Relaxed structures: Rb4KF5

Films of Rb4KF5 were cut with (001), (100) or (110) faces. Each has the bulk's composition, and bare surfaces. Indices refer to the conventional cell of the ordered crystal (I4/m). On the cubic axes of the simpler crystal in which K and Rb aren't told apart, (001) is of the type {100}, (100) is of the type {310} and (110) is of the type {210}. The in-plane lattice was held at the bulk's, and all atoms relaxed.

The (001) surface of Rb4KF5 (I4/m), 11.1 Å film, relaxed in HSE06:
40
Lattice="8.896 0 0 0 8.896 0 0 0 21.3394" pbc="T T F"
Rb 2.671 0.897 6.431
Rb 7.999 2.671 6.431
Rb 0.897 6.225 6.431
Rb 6.225 7.999 6.431
F 5.307 1.858 6.499
F 1.858 3.589 6.499
F 7.038 5.307 6.499
F 3.589 7.038 6.499
F 0 0 6.561
K 4.448 4.448 6.569
K 0 0 9.241
F 2.603 0.859 9.224
F 8.037 2.603 9.224
F 0.859 6.293 9.224
F 6.293 8.037 9.224
Rb 5.338 1.784 9.276
Rb 1.784 3.558 9.276
F 4.448 4.448 9.282
Rb 7.112 5.338 9.276
Rb 3.558 7.112 9.276
F 0 0 12.057
Rb 2.664 0.89 12.063
F 5.307 1.845 12.115
Rb 8.006 2.664 12.063
F 1.845 3.589 12.115
K 4.448 4.448 12.098
F 7.051 5.307 12.115
Rb 0.89 6.232 12.063
F 3.589 7.051 12.115
Rb 6.232 8.006 12.063
K 0 0 14.771
F 2.59 0.859 14.84
F 8.037 2.59 14.84
F 4.448 4.448 14.779
F 0.859 6.306 14.84
F 6.306 8.037 14.84
Rb 5.345 1.777 14.908
Rb 1.777 3.551 14.908
Rb 7.119 5.345 14.908
Rb 3.551 7.119 14.908

The (001) surface of Rb4KF5 (I4/m), 11.1 Å film, relaxed in PBEsol:
40
Lattice="8.7747 0 0 0 8.7747 0 0 0 21.3394" pbc="T T F"
Rb 2.635 0.88 6.488
Rb 7.895 2.635 6.488
Rb 0.88 6.14 6.488
Rb 6.14 7.895 6.488
F 0 0 6.618
F 5.237 1.831 6.557
F 1.831 3.538 6.557
K 4.387 4.387 6.623
F 6.943 5.237 6.557
F 3.538 6.943 6.557
F 2.568 0.85 9.24
F 7.924 2.568 9.24
F 0.85 6.207 9.24
F 6.207 7.924 9.24
K 0 0 9.264
Rb 5.263 1.758 9.296
Rb 1.758 3.512 9.296
F 4.387 4.387 9.303
Rb 7.016 5.263 9.296
Rb 3.512 7.016 9.296
F 0 0 12.036
Rb 2.629 0.875 12.044
Rb 7.9 2.629 12.044
Rb 0.875 6.146 12.044
Rb 6.146 7.9 12.044
F 5.238 1.82 12.099
F 1.82 3.537 12.099
K 4.387 4.387 12.076
F 6.955 5.238 12.099
F 3.537 6.955 12.099
K 0 0 14.717
F 4.387 4.387 14.722
F 2.556 0.85 14.783
F 7.925 2.556 14.783
F 0.85 6.219 14.783
F 6.219 7.925 14.783
Rb 5.267 1.752 14.851
Rb 1.752 3.507 14.851
Rb 7.022 5.267 14.851
Rb 3.507 7.022 14.851

The (001) surface of Rb4KF5 (I4/m), 11.1 Å film, relaxed in r2SCAN:
40
Lattice="8.8114 0 0 0 8.8114 0 0 0 21.3394" pbc="T T F"
Rb 2.647 0.877 6.467
F 5.259 1.847 6.536
Rb 7.934 2.647 6.467
F 1.847 3.553 6.536
F 6.965 5.259 6.536
Rb 0.877 6.165 6.467
F 3.553 6.965 6.536
Rb 6.165 7.934 6.467
F 0 0 6.608
K 4.406 4.406 6.61
F 2.571 0.853 9.234
F 7.959 2.571 9.234
F 0.853 6.24 9.234
F 6.24 7.959 9.234
K 0 0 9.263
Rb 5.281 1.765 9.292
Rb 1.765 3.53 9.292
F 4.406 4.406 9.302
Rb 7.047 5.281 9.292
Rb 3.53 7.047 9.292
F 0 0 12.037
Rb 2.641 0.875 12.047
Rb 7.936 2.641 12.047
Rb 0.875 6.17 12.047
Rb 6.17 7.936 12.047
F 5.258 1.835 12.106
F 1.835 3.553 12.106
K 4.406 4.406 12.076
F 6.977 5.258 12.106
F 3.553 6.977 12.106
K 0 0 14.73
F 4.406 4.406 14.731
F 2.559 0.853 14.803
F 7.959 2.559 14.803
F 0.853 6.252 14.803
F 6.252 7.959 14.803
Rb 5.283 1.759 14.873
Rb 1.759 3.528 14.873
Rb 7.053 5.283 14.873
Rb 3.528 7.053 14.873

The (100) surface of Rb4KF5 (I4/m), 8.8 Å film, relaxed in HSE06:
20
Lattice="8.896 0 0 0 5.636 0 0 0 21.0546" pbc="T T F"
Rb 8.279 2.818 6.464
F 8.303 0 6.557
Rb 1.96 0 7.388
F 1.95 2.818 7.441
F 4.436 0 8.457
K 4.404 2.818 8.478
F 7.027 2.818 8.939
Rb 7.095 0 9.032
Rb 0.866 2.818 10.016
F 0.885 0 10.097
Rb 3.582 0 11.039
F 3.563 2.818 10.958
Rb 6.249 2.818 12.023
F 6.317 0 12.115
K 0.044 0 12.577
F 0.012 2.818 12.597
F 2.498 0 13.613
Rb 2.488 2.818 13.667
F 5.041 2.818 14.498
Rb 5.065 0 14.59

The (100) surface of Rb4KF5 (I4/m), 8.8 Å film, relaxed in PBEsol:
20
Lattice="8.7747 0 0 0 5.5596 0 0 0 21.0546" pbc="T T F"
Rb 8.16 2.78 6.525
F 8.177 0 6.623
Rb 1.929 0 7.439
F 1.922 2.78 7.477
F 4.382 0 8.49
K 4.346 2.78 8.505
F 6.937 2.78 8.971
Rb 7.005 0 9.069
Rb 0.851 2.78 10.017
F 0.884 0 10.098
Rb 3.536 0 11.037
F 3.504 2.78 10.957
Rb 6.157 2.78 11.985
F 6.225 0 12.083
K 0.042 0 12.55
F 0.006 2.78 12.565
F 2.465 0 13.578
Rb 2.458 2.78 13.615
F 4.985 2.78 14.432
Rb 5.002 0 14.53

The (100) surface of Rb4KF5 (I4/m), 8.8 Å film, relaxed in r2SCAN:
20
Lattice="8.8114 0 0 0 5.5827 0 0 0 21.0546" pbc="T T F"
Rb 8.163 2.791 6.524
F 8.183 0 6.628
Rb 1.926 0 7.426
F 1.924 2.791 7.457
F 4.398 0 8.475
K 4.356 2.791 8.486
F 6.948 2.791 9.004
Rb 7.03 0 9.112
Rb 0.852 2.791 10.011
F 0.894 0 10.104
Rb 3.554 0 11.043
F 3.512 2.791 10.951
Rb 6.187 2.791 11.943
F 6.269 0 12.05
K 0.05 0 12.569
F 0.008 2.791 12.579
F 2.481 0 13.597
Rb 2.48 2.791 13.629
F 5.034 2.791 14.427
Rb 5.054 0 14.531

The (110) surface of Rb4KF5 (I4/m), 12.4 Å film, relaxed in HSE06:
20
Lattice="5.636 0 0 -2.818 6.2904 0 0 0 24.139" pbc="T T F"
Rb 0 1.415 6.471
F 2.818 1.351 6.599
F 0 3.763 7.789
Rb 2.818 3.76 7.754
F 0 0.024 8.824
K 0 6.253 8.826
F 2.818 2.441 10.191
Rb 0 2.472 10.232
F 0 5.079 11.33
Rb 2.818 5.057 11.41
Rb 2.818 1.234 12.729
F 0 1.211 12.809
Rb 0 3.818 13.907
F 2.818 3.85 13.948
K 0 0.037 15.313
F 0 6.266 15.315
F 0 2.528 16.35
Rb 2.818 2.53 16.385
F 2.818 4.94 17.54
Rb 0 4.875 17.668

The (110) surface of Rb4KF5 (I4/m), 12.4 Å film, relaxed in PBEsol:
20
Lattice="5.5596 0 0 -2.7798 6.2047 0 0 0 24.139" pbc="T T F"
Rb 0 1.384 6.547
F 2.78 1.318 6.673
F 0 3.701 7.849
Rb 2.78 3.701 7.812
F 0 0.022 8.873
K 0 6.161 8.875
F 2.78 2.406 10.216
Rb 0 2.434 10.263
F 0 5.011 11.338
Rb 2.78 4.986 11.416
Rb 2.78 1.219 12.723
F 0 1.194 12.801
Rb 0 3.771 13.876
F 2.78 3.799 13.923
K 0 0.044 15.264
F 0 6.183 15.266
F 0 2.503 16.29
Rb 2.78 2.504 16.327
F 2.78 4.887 17.466
Rb 0 4.821 17.592

The (110) surface of Rb4KF5 (I4/m), 12.4 Å film, relaxed in r2SCAN:
20
Lattice="5.5827 0 0 -2.7913 6.2306 0 0 0 24.139" pbc="T T F"
Rb 0 1.396 6.513
F 2.791 1.322 6.642
F 0 3.738 7.834
Rb 2.791 3.732 7.789
F 0 0.034 8.863
K 0 6.202 8.869
F 2.791 2.405 10.203
Rb 0 2.445 10.26
F 0 5.04 11.325
Rb 2.791 5.005 11.404
Rb 2.791 1.225 12.735
F 0 1.191 12.814
Rb 0 3.785 13.879
F 2.791 3.825 13.936
K 0 0.029 15.27
F 0 6.197 15.276
F 0 2.493 16.305
Rb 2.791 2.499 16.35
F 2.791 4.909 17.497
Rb 0 4.835 17.626
